Relaxed crystal structures

Li3NiMn3O8 (P-1), relaxed in r2SCAN+U:
{"group": "P-1", "cell": {"a": 5.702, "b": 5.783, "c": 5.848, "alpha": 118.96, "beta": 118.75, "gamma": 90.41}, "sites": [["Li", "1a", 0, 0, 0], ["Li", "1d", 0.5, 0, 0], ["Li", "1g", 0, 0.5, 0.5], ["Ni", "1c", 0, 0.5, 0], ["Mn", "1b", 0, 0, 0.5], ["Mn", "1e", 0.5, 0.5, 0], ["Mn", "1f", 0.5, 0, 0.5], ["O", "2i", 0.2341, 0.2392, 0.9443], ["O", "2i", 0.2371, 0.2089, 0.4774], ["O", "2i", 0.243, 0.7763, 0.495], ["O", "2i", 0.2864, 0.7605, 0.0476]]}
